Relaxed point defects in AlZr7InRh (P4/mmm)

Each is one defect in a periodic cell, named by the atoms that it adds and removes. Nearby atoms may have rearranged, and its site needn't be the most stable one. Unless it was free, the lattice is the bulk crystal's, which may come from another functional.

One In vacancy (Al10In9Rh10Zr70), relaxed in r2SCAN:
99
Lattice="-4.5418 -9.0835 0 -9.0835 4.5418 0 9.0835 -13.6253 -20.4387" pbc="T T T"
Al 2.279 -20.455 -20.421
Al -0.024 -18.166 -20.42
Al 4.54 -18.188 -20.421
Al -2.288 -15.907 -20.421
Al 2.27 -15.896 -20.422
Al 6.828 -15.887 -20.421
Al 0.001 -13.603 -20.421
Al 4.563 -13.626 -20.42
Al 2.26 -11.337 -20.421
Al 0 -9.083 -20.398
Zr -2.285 -18.166 -18.47
Zr 2.271 -18.173 -18.497
Zr -4.544 -15.908 -18.472
Zr -0.007 -15.897 -18.497
Zr 4.547 -15.896 -18.496
Zr -2.271 -13.626 -18.498
Zr 2.269 -13.619 -18.497
Zr 6.825 -13.626 -18.471
Zr 4.54 -11.355 -18.497
Zr 0 -11.343 -18.47
In -0.015 -18.166 -16.303
Zr -2.244 -15.868 -16.346
Zr 2.268 -15.896 -16.345
In -4.544 -13.64 -16.302
In 0 -13.612 -16.302
In 4.554 -13.627 -16.303
Zr -2.302 -11.383 -16.347
Zr 2.295 -11.381 -16.347
Zr 6.782 -11.326 -16.347
Zr -0.004 -15.898 -14.078
Zr -6.813 -13.63 -14.078
Zr -2.272 -13.626 -14.076
Zr 2.271 -13.622 -14.077
Zr -4.539 -11.355 -14.079
Zr 4.541 -11.355 -14.078
Zr 0 -11.342 -14.07
Zr -2.259 -9.084 -14.068
Zr 2.26 -9.084 -14.067
Zr -0.001 -6.826 -14.07
Zr -4.539 -13.626 -11.899
Zr -0.003 -13.624 -11.899
Zr -6.812 -11.355 -11.934
Zr 2.265 -11.351 -11.933
Zr -2.268 -11.349 -11.933
Zr -4.541 -9.08 -11.9
Zr 0 -9.083 -11.905
Zr 4.542 -9.087 -11.899
Zr -2.265 -6.816 -11.934
Zr 2.267 -6.819 -11.935
Rh 0.002 -15.899 -10.233
Rh -2.269 -13.626 -10.226
Rh -4.542 -11.354 -10.231
Rh 0.001 -11.354 -10.233
Rh -6.813 -9.085 -10.232
Rh -2.27 -9.084 -10.233
Rh 2.271 -9.083 -10.235
Rh -4.541 -6.814 -10.224
Rh -0.001 -6.812 -10.234
Rh -2.269 -4.541 -10.228
Zr -9.083 -9.084 -8.567
Zr -4.541 -9.084 -8.568
Zr 0.001 -9.083 -8.565
Zr -4.542 -4.542 -8.568
Zr 0.002 -4.543 -8.567
Zr -6.813 -11.355 -8.534
Zr -2.27 -11.355 -8.534
Zr -6.813 -6.813 -8.534
Zr -2.27 -6.811 -8.534
Zr 2.273 -6.812 -8.535
Zr -4.54 -11.356 -6.379
Zr -6.814 -9.084 -6.38
Zr -2.267 -9.083 -6.38
Zr -9.082 -6.811 -6.376
Zr -4.541 -6.81 -6.38
Zr 0.003 -6.812 -6.376
Zr -6.813 -4.54 -6.377
Zr -2.27 -4.541 -6.379
Zr 2.274 -4.542 -6.378
Zr -4.541 -2.271 -6.376
In -4.541 -9.083 -4.141
Zr -11.351 -6.813 -4.092
Zr -6.812 -6.813 -4.091
Zr -2.269 -6.809 -4.093
In -9.084 -4.539 -4.128
In -4.544 -4.542 -4.128
In 0.003 -4.54 -4.128
Zr -6.81 -2.27 -4.085
Zr -2.27 -2.273 -4.091
In -4.54 -0.001 -4.128
Zr -9.084 -6.811 -1.921
Zr -4.543 -6.821 -1.925
Zr -11.363 -4.539 -1.924
Zr -6.819 -4.545 -1.915
Zr -2.271 -4.542 -1.92
Zr -9.088 -2.266 -1.916
Zr -4.539 -2.276 -1.916
Zr 0.001 -2.261 -1.924
Zr -6.809 0.004 -1.916
Zr -2.262 -0.002 -1.924
